Relaxed point defects in Mg6In2N (P4/mmm)

Each is one defect in a periodic cell, named by the atoms that it adds and removes. Nearby atoms may have rearranged, and its site needn't be the most stable one. Unless it was free, the lattice is the bulk crystal's, which may come from another functional.

One interstitial O atom (In16Mg48N8O), relaxed in PBEsol with the lattice free:
73
Lattice="-8.8194 0 -8.7305 0 -8.8194 8.7305 -17.6389 17.6389 -17.4611" pbc="T T T"
In -24.256 15.412 -23.872
Mg -22.029 13.212 -19.569
Mg -22.046 11.003 -17.452
N -22.047 13.212 -17.452
Mg -19.841 13.212 -17.465
N -17.637 13.212 -17.46
N -17.637 17.622 -17.452
Mg -22.046 8.802 -15.341
Mg -17.637 8.784 -15.336
Mg -17.637 13.212 -15.347
In -19.86 6.616 -15.176
In -15.414 6.616 -15.176
In -19.837 11.012 -15.142
In -15.437 11.012 -15.142
Mg -17.637 6.541 -13.087
Mg -22.027 6.588 -13.087
Mg -13.247 6.588 -13.087
Mg -19.832 8.783 -13.087
Mg -15.441 8.783 -13.087
Mg -17.637 10.991 -13.088
Mg -15.416 13.212 -13.088
In -19.86 6.616 -10.998
In -15.414 6.616 -10.998
In -15.437 11.012 -11.033
Mg -17.637 4.393 -10.869
Mg -13.244 4.393 -10.838
Mg -17.637 8.785 -10.838
Mg -13.227 8.802 -10.833
Mg -17.637 2.188 -8.735
Mg -13.227 2.183 -8.722
Mg -8.817 2.189 -8.708
Mg -15.433 4.393 -8.735
N -13.227 4.393 -8.722
Mg -11.021 4.393 -8.708
N -8.817 4.393 -8.714
Mg -17.637 6.597 -8.735
Mg -13.227 6.602 -8.722
Mg -8.817 6.597 -8.708
Mg -15.427 8.802 -8.722
N -13.227 8.802 -8.722
Mg -11.027 8.802 -8.722
N -8.817 8.802 -8.722
Mg -13.227 -0.017 -6.61
Mg -8.817 0.001 -6.605
Mg -13.209 4.393 -6.605
Mg -8.817 4.393 -6.574
In -11.018 -2.227 -6.411
In -11.04 2.169 -6.446
In -6.594 2.169 -6.446
Mg -8.817 -2.206 -4.357
Mg -11.013 0.002 -4.356
Mg -6.622 0.002 -4.356
Mg -13.208 2.197 -4.356
Mg -8.817 2.244 -4.356
Mg -4.427 2.197 -4.356
Mg -10.966 4.393 -4.356
O -8.817 4.393 -4.356
Mg -6.669 4.393 -4.356
In -11.017 -2.227 -2.302
In -6.617 -2.227 -2.302
In -11.041 2.169 -2.267
In -6.594 2.169 -2.267
Mg -8.817 -4.427 -2.097
Mg -8.817 0 -2.107
Mg -4.408 -0.017 -2.102
Mg -6.613 -4.427 0.022
Mg -4.407 -2.218 0.009
Mg -6.608 -0.017 0.009
N -4.408 -0.017 0.009
Mg -2.207 -0.017 0.009
Mg -4.426 -4.427 2.125
Mg -2.219 -4.427 4.373
In -2.198 -6.627 6.428
